Relaxed structures: amorphous SiO2/HfO2 with an oxide layer of 50% Ge and 50% V

Each slab has the added oxide between SiO2 below and HfO2 above. Learned potentials melted, quenched and relaxed it. DFT then relaxed only its middle, for up to 12 steps.

A slab (Ge4Hf24O114Si24V4), relaxed in r2SCAN:
170
Lattice="10.5 0 0 0 10.5 0 0 0 30" pbc="T T F"
O 3.506 0.895 5.357
O 6.03 0.002 5.484
O 0.724 1.404 5.507
O 8.492 1.073 5.585
O 3.828 8.836 5.796
Si 4.524 10.298 6.02
Si 2.151 1.126 6.24
Si 7.138 0.727 6.43
Si 9.848 1.529 6.364
O 7.426 4.479 6.413
O 1.508 7.546 6.357
O 4.62 3.964 6.469
O 1.972 4.996 6.566
O 9.909 5.659 6.647
O 9.697 3.078 6.771
Si 2.565 8.672 6.84
O 6.497 2.115 7
Si 0.924 6.165 7.031
O 1.912 10.171 6.961
O 2.488 2.455 7.136
Si 6.124 3.7 7.072
Si 3.104 3.962 7.136
Si 8.919 4.444 7.119
O 7.571 10.186 7.613
O 4.598 0.019 7.658
O 9.974 0.565 7.677
O 3.237 8.404 8.314
Si 8.942 10.105 8.495
O 6.092 4.233 8.615
O 3.309 4.565 8.601
O 0.801 6.593 8.6
O 8.658 4.427 8.737
O 9.435 8.549 8.73
Si 4.135 9.627 8.943
O 6.935 6.651 9.036
Si 7.291 5.094 9.296
O 5.471 8.875 9.524
Si 10.386 7.5 9.564
O 3.285 0.009 9.967
O 8.455 0.223 9.993
Si 3.838 4.925 10.103
Si 5.942 7.427 10.122
O 4.684 6.326 10.228
O 9.384 6.655 10.543
O 0.969 8.256 10.492
O 4.738 3.813 10.909
O 7.24 4.733 10.851
O 2.41 4.851 10.924
O 2.326 2.153 11.108
O 6.754 2.156 11.075
Si 7.77 0.901 11.335
O 7.067 7.712 11.329
Si 2.729 0.62 11.364
Si 6.23 3.635 11.498
O 4.44 8.402 11.748
Si 1.925 3.559 11.794
Si 8.58 7.275 11.837
O 1.407 10.316 11.924
O 0.32 3.501 12.008
Si 0.807 8.787 12.01
O 8.99 1.495 12.231
O 6.81 10.348 12.217
O 9.694 8.453 12.346
O 4.011 0.619 12.378
Ge 5.178 9.833 12.602
Si 9.835 2.659 13.004
O 8.269 6.196 13.007
O 6.376 4.098 13.058
O 1.832 8.026 13.054
O 2.712 3.724 13.211
Ge 3.583 7.843 13.219
O 8.849 3.731 13.691
Si 7.695 4.842 13.715
O 3.839 6.18 13.671
O 4.617 9.019 14.123
O 0.218 1.997 14.177
Si 2.904 4.946 14.22
O 1.453 5.579 14.597
O 9.899 7.388 15.001
O 7.309 5.228 15.256
O 3.483 4.334 15.606
O 9.531 10.194 15.723
V 0.695 6.411 15.939
O 1.792 10.44 15.884
Hf 0.202 1.345 15.995
V 9.677 8.584 16.204
O 10.31 5.358 16.69
V 6.524 4.989 16.825
O 9.199 2.281 16.874
O 0.679 8.113 16.933
O 4.562 0.856 17.034
O 5.901 3.459 17.024
O 5.102 6.005 17.017
Ge 2.868 0.549 17.071
Ge 3.502 5.261 17.082
O 2.282 6.509 17.083
O 1.882 2.116 17.173
O 8.494 8.03 17.273
O 7.424 5.372 18.2
O 4.185 8.171 18.356
O 7.216 0.749 18.508
Hf 5.495 1.885 18.499
O 3.243 4.342 18.548
O 2.585 10.082 18.61
O 0.117 1.219 18.836
Hf 8.826 2.288 18.785
Hf 1.782 8.046 18.902
O 10.378 3.768 18.99
O 10.407 9.126 19.015
Hf 1.618 2.605 19.168
O 3.561 1.942 19.328
O 6.982 3.116 19.28
O 0.218 6.692 19.345
Hf 8.916 7.767 19.27
O 6.848 8.538 19.263
V 5.245 7.882 19.551
O 5.401 6.2 20.02
O 2.779 6.788 20.083
O 5.378 0.807 20.352
Hf 6.986 4.768 20.371
Hf 7.15 10.378 20.356
Hf 3.353 0.22 20.489
Hf 3.552 5.071 20.467
Hf 10.287 5.075 20.472
O 8.501 6.223 20.482
Hf 0.031 10.482 20.475
O 8.748 1.059 20.566
O 1.645 1.289 20.817
O 1.73 4.071 20.824
O 1.766 9.15 20.847
O 4.845 8.914 20.888
O 8.76 9.024 20.928
O 8.74 3.79 20.974
O 5.178 3.901 20.983
O 3.441 5.002 22.579
O 6.946 5.001 22.575
O 10.456 5.001 22.579
O 3.45 10.251 22.587
O 6.953 10.252 22.589
O 10.454 10.253 22.583
O 3.453 2.475 22.78
O 6.957 2.476 22.777
O 10.455 2.475 22.782
O 3.448 7.726 22.78
O 6.95 7.725 22.772
O 10.449 7.727 22.775
Hf 1.703 3.592 23.068
Hf 5.203 3.591 23.061
Hf 8.706 3.59 23.064
Hf 1.699 8.843 23.068
Hf 5.2 8.843 23.071
Hf 8.701 8.843 23.067
Hf 3.454 1.006 24.171
Hf 6.955 1.008 24.171
Hf 10.455 1.004 24.171
Hf 3.446 6.253 24.165
Hf 6.948 6.256 24.16
Hf 10.449 6.257 24.164
O 1.699 4.963 24.541
O 5.196 4.962 24.53
O 8.699 4.965 24.531
O 1.702 10.212 24.543
O 5.203 10.213 24.544
O 8.708 10.213 24.541
O 1.706 2.155 24.598
O 5.207 2.155 24.59
O 8.704 2.156 24.598
O 1.695 7.405 24.594
O 5.201 7.403 24.593
O 8.696 7.405 24.591

A slab (Ge4Hf24O114Si24V4), relaxed in r2SCAN:
170
Lattice="10.5 0 0 0 10.5 0 0 0 30" pbc="T T F"
O 4.682 3.587 5.43
O 3.889 1.062 5.514
O 7.399 4.626 5.542
O 5.248 6.187 5.508
O 4.439 8.883 5.604
O 0.279 1.008 5.947
O 2.062 2.992 5.867
Si 5.783 4.693 5.926
O 9.86 3.636 6.118
Si 3.622 2.554 6.153
O 8.658 9.953 6.203
O 9.553 6.292 6.276
Si 5.192 7.603 6.302
Si 4.602 10.347 6.312
Si 0.587 2.57 6.439
Si 8.778 4.847 6.443
O 6.201 0.14 6.479
O 6.732 8.081 6.579
O 0.325 8.695 6.714
Si 10.162 10.208 6.744
Si 7.301 9.563 6.982
Si 10.303 7.266 7.368
O 5.727 4.439 7.518
O 4.367 7.405 7.673
O 3.867 2.398 7.773
O 4.069 10.345 7.857
O 8.222 4.952 7.989
O 1.017 6.368 7.984
O 0.714 2.523 8.055
O 10.142 0.188 8.298
O 9.318 7.638 8.612
O 7.586 9.566 8.585
Si 6.739 4.906 8.676
Si 4.22 1.172 8.799
Si 10.347 1.604 9.066
Si 4.479 6.776 9.146
O 3.243 5.717 9.297
O 5.979 6.19 9.289
O 8.936 2.349 9.355
Si 1.64 5.968 9.429
O 5.69 1.338 9.497
Si 8.497 8.645 9.57
O 6.854 3.899 9.901
O 3.203 0.982 10.04
O 0.953 4.67 10.152
O 4.293 7.883 10.298
O 1.351 7.229 10.418
O 0.583 1.422 10.466
Si 8.142 3.162 10.51
O 7.523 7.867 10.624
O 9.474 9.481 10.575
Si 6.151 1.178 11.066
O 9.07 4.287 11.223
O 6.507 10.141 11.337
O 7.443 2.064 11.482
Si 3.469 0.758 11.633
Si 0.151 4.485 11.573
Si 4.113 8.189 11.872
Si 6.964 8.707 11.906
O 4.853 1.541 11.982
Si 1.316 7.204 12.043
O 3.639 9.708 12.015
Si 0.697 1.571 12.074
Si 9.706 9.465 12.192
O 0.479 3.141 12.414
O 2.222 1.273 12.487
O 0.582 5.792 12.464
O 2.893 7.293 12.522
O 5.617 8.014 12.543
O 0.424 8.449 12.552
O 10.148 0.463 12.667
O 8.28 8.975 12.86
O 8.595 5.577 14.615
O 0.765 1.679 14.971
O 0.206 7.528 15.349
O 5.927 6.335 15.539
Ge 7.227 5.093 15.563
O 6.526 3.518 15.753
O 9.016 2.578 16.006
V 10.196 1.402 16.107
Hf 9.88 5.828 16.189
O 1.772 9.568 16.26
O 9.698 10.038 16.265
O 6.445 8.973 16.454
V 0.273 8.743 16.556
O 1.093 4.94 16.755
V 5.575 7.503 16.774
O 7.182 1.089 16.942
O 4.017 8.121 16.922
O 8.107 5.07 17.114
V 7.225 2.82 17.311
O 9.731 7.269 17.57
Ge 6.178 10.337 17.581
O 4.474 0.376 17.711
O 0.505 1.742 17.689
Ge 2.298 4.922 17.98
O 3.802 5.768 18.021
Hf 2.854 9.462 17.958
O 5.785 2.887 18.181
O 6.105 6.963 18.3
O 1.041 8.585 18.334
O 8.472 2.852 18.636
O 2.659 3.43 18.858
Ge 9.964 1.975 19.073
O 6.503 9.686 19.12
Hf 4.005 1.895 19.239
O 1.584 5.702 19.449
O 2.584 0.419 19.468
Hf 0.032 7.117 19.494
O 9.497 0.395 19.582
O 9.173 5.536 19.634
O 3.324 8.385 19.733
Hf 4.351 6.59 19.837
Hf 7.389 6.529 19.994
O 5.833 5.013 20.109
O 8.747 8.047 20.188
O 0.211 3.018 20.324
O 5.595 1.456 20.367
O 5.836 7.73 20.779
Hf 2.133 4.248 20.994
O 0.67 8.336 20.974
Hf 5.879 9.84 21.011
O 3.755 2.953 21.064
Hf 2.238 9.666 21.141
Hf 9.449 9.716 21.139
Hf 9.232 4.225 21.211
Hf 5.877 3.37 21.291
O 7.746 2.919 21.384
O 3.554 5.656 21.405
O 0.646 0.282 21.699
O 0.501 5.252 21.728
O 7.728 5.627 21.732
O 4.049 10.366 21.716
O 7.618 10.44 21.703
O 2.305 4.218 23.307
O 5.803 4.218 23.306
O 9.299 4.219 23.309
O 2.314 9.468 23.303
O 5.815 9.467 23.308
O 9.31 9.47 23.304
O 2.307 1.497 23.497
O 5.808 1.496 23.504
O 9.307 1.5 23.501
O 2.308 6.746 23.501
O 5.81 6.747 23.503
O 9.309 6.747 23.502
Hf 0.557 0.385 23.783
Hf 4.057 0.383 23.787
Hf 7.558 0.383 23.79
Hf 0.557 5.633 23.79
Hf 4.058 5.634 23.788
Hf 7.557 5.632 23.791
Hf 2.304 2.969 24.89
Hf 5.804 2.971 24.892
Hf 9.304 2.969 24.894
Hf 2.311 8.221 24.889
Hf 5.812 8.22 24.893
Hf 9.311 8.22 24.891
O 0.557 1.822 25.314
O 4.052 1.825 25.313
O 7.556 1.823 25.318
O 0.55 4.265 25.264
O 4.053 4.268 25.264
O 7.548 4.265 25.267
O 0.561 7.074 25.317
O 4.06 7.077 25.313
O 7.562 7.073 25.318
O 0.56 9.516 25.256
O 4.062 9.519 25.264
O 7.563 9.516 25.266

A slab (Ge4Hf24O114Si24V4), relaxed in r2SCAN:
170
Lattice="10.5 0 0 0 10.5 0 0 0 30" pbc="T T F"
O 6.337 0.711 5.548
O 6.951 3.549 5.478
O 4.456 2.57 5.849
O 8.089 6.135 5.804
O 9.718 8.455 5.861
Si 6.037 2.273 5.99
O 7.079 8.586 6.03
O 1.895 8.942 6.012
O 0.237 0.528 6.155
Si 8.378 7.651 6.396
O 2.039 2.406 6.485
Si 7.242 4.876 6.451
O 3.613 6.975 6.54
Si 0.393 9.435 6.454
O 4.548 9.423 6.52
Si 6.135 9.835 6.47
O 5.799 5.492 6.844
Si 3.227 8.515 6.867
O 9.952 2.892 6.976
Si 0.662 1.818 7.061
Si 3.451 2.865 7.104
O 3.433 4.455 7.387
Si 4.321 5.8 7.41
O 6.229 2.314 7.587
O 8.01 4.345 7.795
O 8.595 7.397 7.983
O 6.647 10.227 7.967
O 0.296 9.447 8.067
Si 8.977 3.139 8.259
O 2.76 8.645 8.441
O 3.767 2.085 8.522
Si 6.831 1.205 8.588
O 0.946 1.65 8.672
O 8.358 1.677 8.69
O 4.397 6.359 8.907
Si 1.286 8.733 9.129
O 0.512 7.299 9.305
Si 9.378 7.329 9.362
O 9.75 3.612 9.583
O 5.834 1.142 9.849
Si 4.276 1.566 10.039
Si 1.576 1.742 10.145
O 8.846 6.01 10.072
O 8.803 8.57 10.197
O 2.878 0.746 10.269
O 2.056 3.242 10.542
Si 4.373 6.08 10.488
Si 9.374 4.666 10.737
O 1.111 9.36 10.652
O 5.472 4.904 10.84
O 2.833 5.683 10.795
O 0.512 1.305 11.269
O 4.795 7.407 11.326
Si 1.858 4.565 11.441
O 0.268 4.93 11.514
O 4.48 2.117 11.579
O 8.07 4.194 11.584
Si 8.529 8.718 11.774
Si 0.423 10.296 11.829
Si 6.624 4.822 12.001
O 6.955 8.859 12.052
O 9.359 10.033 12.156
Si 5.917 7.686 12.485
O 6.805 6.325 12.552
O 9.167 7.429 12.571
O 3.993 10.267 12.943
Si 4.452 1.322 13.007
O 2.31 4.487 13.003
O 6.09 3.945 13.24
O 1.079 10.201 13.319
O 2.637 7.327 13.591
O 5.894 1.374 13.826
O 3.41 2.142 13.934
O 5.327 8.018 13.926
Ge 2.032 5.82 14.075
V 9.2 6.543 14.113
O 8.286 2.531 14.171
O 0.276 5.893 14.349
Hf 3.638 8.908 14.35
V 6.759 2.814 14.401
O 8.221 5.317 14.742
Si 0.771 10.368 14.929
O 9.017 7.704 15.267
O 1.365 1.275 15.518
O 1.703 9.148 15.521
Ge 3.099 1.589 15.56
O 9.824 10.135 15.578
O 2.387 5.288 15.729
O 3.857 10.483 15.759
O 6.534 3.505 16.066
O 6.127 6.381 16.297
O 3.684 2.874 16.544
O 3.81 7.913 16.528
Hf 7.743 5.462 16.816
O 10.097 4.44 16.884
V 1.075 5.482 16.893
O 0.512 7.026 16.956
Hf 9.678 8.711 16.983
O 8.906 2.161 17.397
Ge 4.934 6.933 17.426
Hf 2.675 9.463 17.398
Hf 5.155 3.49 17.635
O 8.352 7.163 17.785
O 8.153 9.82 17.887
O 3.012 0.719 18.085
O 6.221 1.567 18.103
O 0.752 9.343 18.102
V 7.879 1.045 18.211
Ge 10.136 3.154 18.198
O 4.489 5.418 18.274
O 6.858 4.665 18.418
O 1.682 5.129 18.404
O 0.977 2.195 18.578
O 5.661 8.043 18.641
O 2.979 8.597 19.236
O 4.399 2.789 19.45
O 9.736 4.221 19.536
Hf 7.697 8.271 19.47
O 8.11 1.297 19.793
Hf 2.568 1.561 19.792
O 9.57 8.438 19.853
Hf 1.001 8.696 20.12
Hf 5.845 1.526 20.278
Hf 0.896 4.937 20.329
Hf 5.78 5.28 20.255
Hf 4.669 8.67 20.425
O 6.619 9.818 20.424
O 4.232 0.311 20.46
O 4.481 6.726 20.724
O 7.164 6.707 20.659
O 1.472 6.818 20.738
O 1.628 10.47 20.749
O 1.982 3.386 20.77
O 6.578 3.382 20.809
O 0.452 1.579 22.394
O 5.701 1.579 22.401
O 0.452 5.08 22.396
O 5.702 5.079 22.402
O 0.453 8.578 22.396
O 5.703 8.578 22.401
O 2.98 1.574 22.596
O 8.228 1.574 22.597
O 2.98 5.074 22.595
O 8.228 5.075 22.596
O 2.981 8.574 22.593
O 8.23 8.573 22.597
Hf 1.867 3.324 22.879
Hf 7.116 3.324 22.885
Hf 1.867 6.824 22.879
Hf 7.116 6.824 22.885
Hf 1.868 10.324 22.88
Hf 7.117 10.323 22.886
Hf 4.452 1.573 23.986
Hf 9.705 1.573 23.98
Hf 4.452 5.073 23.985
Hf 9.704 5.074 23.981
Hf 4.452 8.572 23.984
Hf 9.705 8.572 23.983
O 0.499 3.325 24.351
O 3.307 3.325 24.407
O 5.748 3.326 24.359
O 8.559 3.324 24.407
O 0.5 6.827 24.353
O 3.307 6.824 24.406
O 5.748 6.827 24.359
O 8.559 6.823 24.41
O 0.499 10.328 24.353
O 3.308 10.323 24.408
O 5.748 10.326 24.358
O 8.559 10.323 24.408

A slab (Ge4Hf24O114Si24V4), relaxed in r2SCAN:
170
Lattice="10.5 0 0 0 10.5 0 0 0 30" pbc="T T F"
O 7.549 8.555 5.368
O 9.002 6.321 5.549
O 10.416 8.448 5.505
O 5.518 10.246 5.712
O 6.22 2.295 5.899
Si 8.935 7.883 5.909
O 3.552 1.296 6.009
O 8.865 1.651 6.093
O 2.268 9.375 6.121
O 0.997 1.225 6.238
O 2.024 6.709 6.162
O 0.493 4.634 6.308
Si 5.123 1.172 6.39
O 8.237 4.099 6.359
Si 1.264 8.144 6.408
Si 6.49 9.203 6.447
Si 2.34 0.419 6.644
Si 7.66 2.62 6.612
Si 9.44 5.14 6.577
Si 1.809 5.321 7.028
Si 10.136 1.412 7.063
O 3.163 4.462 7.33
O 5.609 8.139 7.302
O 8.773 8.165 7.518
O 7.305 10.165 7.495
O 9.89 0.076 7.941
O 5.156 1.197 8.028
O 0.75 8.021 7.958
O 10.246 2.674 8.091
O 9.471 5.821 8.055
O 7.465 2.416 8.216
Si 8.641 9.618 8.22
O 2.434 0.303 8.253
O 1.423 5.681 8.581
O 5.323 3.706 8.728
Si 4.047 4.688 8.722
O 4.529 6.225 8.734
Si 0.167 6.698 8.754
Si 5.025 7.752 8.778
Si 6.013 2.256 8.925
O 3.753 8.69 9.195
Si 2.839 9.983 9.579
Si 10.315 2.821 9.686
O 6.262 7.834 9.837
O 8.427 9.436 9.788
O 1.352 2.534 10.147
O 3.282 4.34 10.108
O 10.315 7.144 10.229
O 9.957 4.277 10.34
O 9.31 1.782 10.409
O 1.469 9.696 10.431
O 3.741 0.412 10.547
O 6.19 1.782 10.454
Si 7.331 8.672 10.714
Si 2.346 3.452 11.053
O 6.496 9.79 11.487
Si 9.814 7.365 11.748
O 8.249 7.807 11.73
Si 6.38 0.863 11.793
Si 10.314 4.457 11.938
Si 9.278 1.661 12.034
O 3.143 2.471 12.039
O 1.447 4.387 12.046
Si 1.008 9.894 11.992
Si 3.552 0.906 12.084
O 10.367 0.503 12.357
O 0.331 8.459 12.419
O 7.766 1.326 12.512
O 9.841 5.903 12.466
O 5.046 0.941 12.732
O 9.699 3.124 12.663
O 2.394 10.426 12.732
O 4.737 7.203 14.069
O 3.437 5.003 14.361
O 2.111 2.236 14.717
Ge 2.149 3.935 14.841
O 0.728 4.953 14.8
V 4.116 6.431 15.28
O 10.188 7.5 15.674
Ge 0.907 6.32 15.889
O 2.512 7.061 15.953
Hf 2.073 1.3 16.541
O 4.883 5.032 16.51
O 2.853 10.052 16.602
O 0.123 1.077 16.678
O 2.299 3.976 16.718
O 4.88 7.521 16.663
O 4.2 2.22 16.92
O 7.578 6.726 16.915
O 7.388 1.592 17.133
V 3.917 3.784 17.329
Hf 9.256 7.446 17.445
O 8.777 9.292 17.38
O 0.467 5.88 17.56
Hf 9.136 0.61 17.824
Hf 3.486 8.614 17.794
Hf 5.995 6.249 17.907
O 6.907 4.381 18.026
V 7.102 2.725 18.367
O 1.969 1.857 18.531
O 1.648 8.426 18.747
O 4.003 4.142 18.99
O 4.403 7.044 19.096
O 4.43 9.786 19.1
O 8.628 2.382 19.154
O 10.257 0.001 19.49
O 5.854 2.438 19.46
O 9.662 6.848 19.484
Hf 0.679 5.46 19.57
O 6.999 7.173 19.587
O 0.286 3.492 19.688
O 7.427 10.238 19.669
V 1.389 2.068 20.102
Ge 1.251 9.261 20.247
Ge 6.741 8.767 20.265
O 2.302 5.805 20.507
O 2.112 0.333 20.567
Hf 4.607 3.352 20.838
O 2.613 2.87 20.878
O 7.776 4.8 21.008
Hf 3.848 6.838 20.993
Hf 4.022 10.299 20.981
Hf 9.041 3.252 21.084
Hf 8.967 10.49 21.134
Hf 8.623 6.563 21.179
O 2.763 8.579 21.182
O 5.338 8.659 21.399
O 0.091 1.672 21.471
O 5.056 5.183 21.497
O 10.277 5.252 21.469
O 7.998 8.574 21.523
O 0.069 8.838 21.469
O 4.978 1.501 21.565
O 8.014 1.658 21.594
O 4.085 3.379 23.18
O 9.337 3.382 23.171
O 4.086 6.876 23.18
O 9.338 6.875 23.17
O 4.09 10.376 23.178
O 9.341 10.374 23.17
O 1.365 3.371 23.372
O 6.612 3.375 23.375
O 1.365 6.87 23.374
O 6.614 6.873 23.376
O 1.367 10.371 23.369
O 6.615 10.373 23.371
Hf 0.255 1.62 23.654
Hf 5.502 1.623 23.664
Hf 0.252 5.121 23.657
Hf 5.5 5.125 23.665
Hf 0.255 8.62 23.655
Hf 5.503 8.624 23.663
Hf 2.836 3.37 24.764
Hf 8.09 3.374 24.758
Hf 2.837 6.87 24.764
Hf 8.091 6.872 24.759
Hf 2.837 10.37 24.762
Hf 8.091 10.372 24.756
O 4.133 1.624 25.136
O 9.385 1.626 25.124
O 4.13 5.125 25.139
O 9.383 5.126 25.131
O 4.133 8.623 25.135
O 9.385 8.622 25.126
O 1.69 1.619 25.186
O 6.946 1.623 25.185
O 1.69 5.118 25.187
O 6.943 5.123 25.189
O 1.69 8.622 25.186
O 6.944 8.625 25.186

A slab (Ge4Hf24O114Si24V4), relaxed in r2SCAN:
170
Lattice="10.5 0 0 0 10.5 0 0 0 30" pbc="T T F"
O 6.747 2.186 5.546
O 5.884 4.93 5.46
O 7.482 9.965 5.612
O 4.007 6.961 5.745
O 6.456 7.503 5.758
O 4.28 2.982 5.909
O 2.395 1.121 6.028
O 2.08 8.963 5.952
Si 5.82 3.424 6.116
O 1.711 3.65 6.112
O 1.597 6.34 6.082
Si 5.43 6.338 6.188
Si 7.099 0.85 6.412
Si 2.645 7.499 6.434
Si 7.484 8.54 6.424
Si 2.865 2.581 6.549
O 9.919 5.189 6.531
O 8.898 7.745 6.471
Si 1.023 4.974 6.723
Si 1.762 10.338 6.783
O 0.201 0.15 7.112
O 5.765 0.5 7.312
O 8.332 1.097 7.432
Si 9.241 6.435 7.361
O 6.34 3.605 7.657
O 5.428 6.012 7.803
O 2.886 7.628 8.039
O 7.07 8.876 7.972
O 3.097 2.569 8.148
O 7.943 5.783 8.052
Si 9.657 0.679 8.243
O 2.472 10.2 8.227
O 1.308 4.886 8.325
Si 6.574 5.019 8.439
O 10.321 6.966 8.482
Si 6.027 9.979 8.563
O 10.076 2.051 9.037
Si 3.154 8.936 8.96
O 4.735 9.194 9.091
Si 0.442 5.715 9.425
O 9.542 10.297 9.645
O 6.638 0.358 9.74
Si 3.032 2.804 9.78
O 6.475 4.753 9.992
O 10.033 4.505 10.088
Si 10.471 2.933 10.286
O 3.63 4.22 10.32
O 1.561 2.82 10.428
O 2.509 8.673 10.382
O 3.806 1.63 10.611
O 1.248 6.369 10.632
Si 9.539 0.366 11.216
Si 6.68 0.799 11.286
O 6.632 2.425 11.345
Si 2.322 7.362 11.298
O 9.817 1.985 11.442
Si 6.568 4.033 11.428
O 3.722 6.58 11.469
O 8.059 0.173 11.848
Si 3.795 4.977 11.762
O 5.395 0.205 12.065
Si 3.971 0.993 12.116
O 7.95 4.565 12.054
O 0.144 10.053 12.075
O 5.282 4.561 12.281
O 2.748 10.494 12.391
O 1.735 8.002 12.655
Si 1.492 9.602 12.828
O 2.606 4.787 12.862
O 10.411 4.312 13.033
O 4.089 2.079 13.301
Si 8.833 4.439 13.38
Ge 1.375 4.217 13.985
O 8.341 3.168 14.239
O 8.53 5.792 14.264
O 1.429 9.754 14.448
O 1.979 2.743 14.619
O 9.076 8.837 14.552
O 7.949 0.776 14.832
Ge 3.782 2.582 14.97
O 4.265 4.305 15.174
O 5.714 2.041 15.338
V 7.332 2.401 15.495
O 0.846 5.03 15.489
V 8.747 9.974 15.613
Ge 7.521 5.729 15.673
O 5.995 6.584 15.896
O 6.823 4.191 16.051
V 1.109 9.25 16.063
O 0.579 7.614 16.315
V 4.806 5.335 16.44
O 10.333 10.312 16.544
O 3.474 2.139 16.641
Ge 0.056 5.987 16.67
O 3.408 6.193 16.779
O 8.74 6.173 16.898
O 7.799 9.307 16.879
O 8.181 2.183 17.011
O 2.463 9.477 16.972
O 4.973 4.737 18.092
O 0.072 5.431 18.341
Hf 3.192 2.21 18.531
O 4.273 0.467 18.728
O 6.892 0.628 18.803
O 1.775 0.775 18.764
O 2.347 4.12 18.812
O 7.053 7.518 18.832
O 1.892 7.593 18.835
O 4.362 7.797 18.765
Hf 8.032 9.363 18.848
Hf 3.265 6.013 18.893
Hf 8.239 2.172 18.996
O 7.598 4.193 18.959
Hf 3.061 9.373 19.059
Hf 8.498 6.06 19.156
O 9.521 8.003 19.249
O 9.35 0.333 19.455
O 10.032 2.727 19.767
O 4.68 2.614 19.966
Hf 0.799 4.243 20.186
Hf 5.93 4.22 20.203
Hf 5.573 0.665 20.285
Hf 0.574 0.902 20.288
Hf 0.597 7.493 20.322
Hf 5.668 7.674 20.313
O 4.633 5.82 20.407
O 9.876 5.782 20.633
O 1.969 5.924 20.727
O 1.55 9.448 20.657
O 4.439 9.415 20.666
O 7.03 9.389 20.709
O 7.097 2.386 20.752
O 1.848 2.475 20.796
O 7.14 5.954 20.785
O 0.691 0.69 22.405
O 5.942 0.687 22.407
O 0.687 4.177 22.415
O 5.938 4.177 22.409
O 0.689 7.676 22.404
O 5.94 7.678 22.402
O 3.215 0.68 22.596
O 8.465 0.684 22.603
O 3.212 4.176 22.609
O 8.463 4.181 22.612
O 3.211 7.674 22.593
O 8.463 7.682 22.6
Hf 2.096 2.427 22.895
Hf 7.347 2.431 22.897
Hf 2.095 5.925 22.894
Hf 7.347 5.93 22.891
Hf 2.1 9.428 22.882
Hf 7.35 9.432 22.89
Hf 4.681 0.677 23.986
Hf 9.935 0.681 23.989
Hf 4.683 4.175 23.992
Hf 9.931 4.18 23.998
Hf 4.68 7.675 23.981
Hf 9.931 7.68 23.987
O 0.723 9.432 24.349
O 0.723 2.427 24.369
O 3.532 2.423 24.421
O 5.971 2.429 24.366
O 8.784 2.43 24.425
O 0.722 5.932 24.366
O 3.533 5.93 24.417
O 5.971 5.929 24.358
O 8.782 5.935 24.42
O 3.533 9.425 24.407
O 5.971 9.428 24.354
O 8.784 9.431 24.418
